Relaxed surfaces of PrAlO3 (Imma)

Miller indices refer to the conventional cell with roughly a = 5.4 Å, b = 7.5 Å, c = 5.3 Å. A slab's termination, or an adsorbate's site, needn't be the most stable one. Unless it was free, the lattice is the bulk crystal's, which may come from another functional.

A (312) slab (16 Al, 48 O and 16 Pr atoms), relaxed in r2SCAN with the first 30 atoms held:
80
Lattice="5.3344 0 0 2.6048 13.8792 0 0 0 27.0699" pbc="T T F"
Al 0 0 11.629
Pr 2.634 5.665 11.999
O 5.445 5.789 11.955
O 3.805 12.463 12.03
O 6.476 12.775 12.136
Al 5.281 11.313 12.355
O 4.085 9.851 12.575
Pr 5.323 3.081 12.711
O 6.756 10.162 12.681
O 2.511 2.957 12.756
Al 2.622 8.746 13.081
O 0.128 0.656 13.407
Pr 2.651 0.532 13.451
O 3.822 7.33 13.482
O 6.494 7.642 13.588
Al 5.298 6.18 13.807
O 4.102 4.718 14.027
O 1.439 5.029 14.133
O 5.133 11.703 14.208
Pr 2.61 11.827 14.163
Al 2.639 3.613 14.533
O 3.84 2.197 14.934
Pr 5.273 9.279 14.903
O 2.75 9.403 14.859
O 1.177 2.509 15.04
Al 5.315 1.047 15.259
O 6.724 13.464 15.479
Pr 2.627 6.695 15.615
O 4.061 13.776 15.585
O 5.151 6.571 15.66
O 0.225 0.325 7.489
Al 2.618 12.629 8.125
O 6.571 11.565 8.264
O 5.152 4.263 8.399
O 4.02 11.634 8.491
Pr 2.767 4.53 8.611
Al 5.321 10.321 8.831
Pr 5.346 1.964 9.035
O 2.796 2.174 9.037
O 6.607 8.999 9.198
O 3.95 9.079 9.267
Al 2.629 7.781 9.546
O 1.458 6.29 9.633
O 3.971 6.445 9.738
Pr 5.288 13.284 9.812
O 7.75 13.245 9.886
Al 5.341 5.148 10.061
Pr 2.625 10.729 10.481
O 1.266 3.784 10.588
O 5.422 10.939 10.559
O 3.887 4.008 10.739
Al 2.671 2.534 10.9
O 1.456 1.105 11.133
Pr 5.296 8.17 11.127
O 4.132 1.413 11.273
O 2.511 8.086 11.341
Al 5.269 12.376 15.989
Pr 5.301 4.192 16.325
O 2.78 4.269 16.278
O 6.478 10.94 16.384
O 3.845 11.222 16.535
Al 2.611 9.836 16.689
Pr 2.644 1.55 17.011
O 6.699 8.391 16.965
O 5.164 1.438 17.067
O 4.005 8.581 17.09
Al 5.262 7.147 17.574
O 5.43 12.985 17.817
O 1.297 5.893 17.899
Pr 2.537 13 17.877
O 3.809 6.055 18.02
Al 2.648 4.562 18.051
O 1.379 3.234 18.305
Pr 5.284 10.276 18.35
O 3.958 3.327 18.469
O 2.488 10.215 18.647
Al 5.318 2.232 18.724
Pr 2.511 7.811 19.019
O 5.433 8.084 19.245
O 0.141 0.71 19.5

A (213) slab (16 Al, 48 O and 16 Pr atoms), relaxed in r2SCAN with the first 30 atoms held:
80
Lattice="5.3344 0 0 -2.6435 13.8421 0 0 0 26.9805" pbc="T T F"
Al 0.017 5.132 11.568
O 3.876 3.982 11.894
Pr 2.698 10.774 11.921
O -0.113 10.903 11.894
O 1.213 3.772 12.148
Al 2.676 2.566 12.296
O 4.138 1.36 12.443
O 1.475 1.15 12.697
O 2.821 8.071 12.697
Pr 0.01 8.2 12.67
Al 0 0 13.023
O -0.13 5.771 13.35
O 1.215 12.692 13.35
Pr 2.681 5.642 13.377
O -1.448 12.482 13.604
Al 0.015 11.276 13.751
O 1.478 10.07 13.899
Pr -0.008 3.068 14.126
O 2.804 2.939 14.153
O -1.185 9.861 14.153
Al 2.674 8.71 14.479
Pr 2.664 0.51 14.833
O 5.187 0.639 14.806
O 1.198 7.56 14.806
O 3.87 7.35 15.06
Al -0.002 6.144 15.207
O 1.461 4.938 15.355
O 4.132 4.729 15.609
O 0.143 11.65 15.609
Pr 2.666 11.779 15.582
O -0.298 5.449 7.446
Al 0.05 3.888 8.061
O 1.507 2.926 8.161
O 0.17 9.397 8.331
O 4.04 2.829 8.447
Pr 2.584 9.672 8.547
Al 2.672 1.6 8.77
Pr 0.024 7.11 8.951
O 2.539 7.284 8.977
O 1.326 0.35 9.129
O 3.991 0.291 9.217
O -1.38 11.505 9.494
Al 2.726 12.91 9.482
Pr 2.732 4.586 9.709
O 1.44 11.472 9.728
O 0.233 4.499 9.823
Al -0.023 10.276 9.995
Pr 0.04 2.018 10.425
O 2.547 2.207 10.496
O -1.422 9.067 10.49
O 1.306 8.984 10.704
Al 2.688 7.658 10.841
O -1.191 6.46 10.995
Pr 0.043 13.298 11.076
O 1.471 6.309 11.294
O 2.81 13.182 11.284
Al 2.66 3.597 15.933
O 2.531 9.373 16.225
O 1.25 2.364 16.304
Pr -0.011 9.24 16.25
O 3.88 2.245 16.496
Al -0.041 1.061 16.635
O -1.29 13.6 16.902
O 0.149 6.529 17.011
Pr 2.646 6.596 17.003
O 1.41 13.512 17.07
Al 0.044 12.209 17.532
Pr -0.045 4.179 17.824
O 2.525 4.217 17.761
O -1.423 11.071 17.809
Al 2.638 9.631 18.004
O 1.402 11.03 18.052
O -1.337 8.392 18.239
Pr 2.57 1.477 18.299
O 1.434 8.302 18.447
O 0.076 1.462 18.597
Al -0.004 7.311 18.669
Pr 2.744 12.864 18.974
O -0.137 13.149 19.201
O -0.249 5.79 19.426

A (123) slab (14 Al, 42 O and 14 Pr atoms), relaxed in r2SCAN with the first 26 atoms held:
70
Lattice="5.3344 0 0 -0.0043 13.0419 0 0 0 26.2169" pbc="T T F"
O 5.204 5.547 11.483
Al 2.676 2.174 11.563
Pr 2.681 5.434 11.552
Al 2.674 8.695 11.563
O 0.143 11.843 11.643
Pr 2.666 11.955 11.574
O 4.138 1.087 12.106
O 1.198 7.72 12.256
O 1.475 0.975 12.416
O 3.87 7.608 12.565
O 2.526 9.894 13.028
Al 0 0 13.108
Pr 5.327 3.26 13.12
Al -0.002 6.521 13.108
Pr 0.003 9.781 13.097
O 2.804 3.148 13.188
O 1.461 5.434 13.652
O 3.855 12.067 13.801
O 4.132 5.322 13.961
O 1.192 11.955 14.111
Pr 2.664 1.087 14.642
O 5.187 1.199 14.574
Al 2.656 4.347 14.654
O 0.126 7.495 14.734
Pr 2.649 7.607 14.665
Al 2.654 10.868 14.654
O 2.994 1.12 7.462
O 2.276 7.664 7.554
Pr 2.658 3.121 8.447
Pr 2.72 9.66 8.444
O 0.276 2.98 8.639
O 5.047 9.558 8.56
Al 2.701 6.441 8.655
Al 2.671 13.005 8.662
O 4.075 5.392 8.901
O 1.302 11.971 9.052
O 1.422 5.437 9.322
O 3.961 12.034 9.389
Al 0.008 4.34 9.896
Al 0.004 10.828 9.901
Pr 0.014 1.116 10.026
O 2.481 1.159 10.006
Pr 0.064 7.651 10
O 2.906 7.532 10.099
O 1.475 9.74 10.529
O 3.871 3.33 10.643
O 4.108 9.743 10.942
O 1.244 3.301 11.04
O 4.086 9.741 15.177
O 1.222 3.299 15.275
O 1.459 9.712 15.573
O 3.855 3.302 15.688
O 2.424 5.51 16.117
Pr 5.267 5.39 16.216
O 2.849 11.883 16.211
Pr 5.317 11.926 16.191
Al 5.326 2.214 16.316
Al 5.322 8.702 16.321
O 1.369 1.008 16.828
O 3.908 7.605 16.894
O 4.028 1.071 17.165
O 1.255 7.649 17.316
Al 2.659 0.037 17.555
Al 2.629 6.6 17.562
O 5.055 10.062 17.578
O 0.283 3.484 17.657
Pr 2.61 3.382 17.773
Pr 2.672 9.92 17.77
O 3.054 5.377 18.663
O 2.336 11.922 18.755

A (112) slab (10 Al, 30 O and 10 Pr atoms), relaxed in r2SCAN with the first 17 atoms held:
50
Lattice="5.3344 0 0 -2.6607 8.8311 0 0 0 26.9" pbc="T T F"
Al 0 0 11.762
Pr -0.008 3.208 12.344
O 1.198 7.75 12.274
O 2.804 3.085 12.392
O -1.465 7.586 12.559
Al -0.002 6.42 12.903
O 1.461 5.255 13.248
O -0.147 0.924 13.415
Pr 2.664 0.801 13.463
O -1.203 5.09 13.533
Al 2.656 4.01 14.044
O 1.181 2.929 14.556
Pr 2.649 7.218 14.626
O 0.126 7.095 14.674
O 3.852 2.764 14.841
Al -0.019 1.599 15.186
O 1.443 0.434 15.53
O 2.369 8.539 7.629
O 0.173 3.692 7.841
Pr 2.566 3.955 8
O -1.319 5.982 8.536
Al 2.686 7.125 8.516
O 2.536 1.747 8.805
Pr 0.018 1.58 8.868
O 1.393 5.975 8.88
Al -0.036 4.84 9.351
O 3.902 3.726 10.013
Pr 0.043 8.031 10.129
O 1.297 3.68 10.243
O 2.867 7.853 10.151
Al 2.67 2.397 10.621
O 4.097 1.181 10.927
O -0.147 5.793 11.06
O 1.432 1.097 11.185
Pr 2.693 5.578 11.282
O 2.511 4.949 15.625
O 4.121 0.275 15.782
Pr -0.024 4.908 15.857
Al 0.005 8.004 16.479
O -1.451 6.844 16.841
O 0.102 2.287 16.898
Pr 2.629 2.356 16.904
O 1.322 6.822 17.144
Al 2.613 5.532 17.353
O 3.963 4.336 17.843
O 2.459 0.288 17.934
O 1.393 4.265 17.985
Pr -0.006 0.127 18.071
Al -0.033 3.326 18.434
O -0.253 1.946 19.409
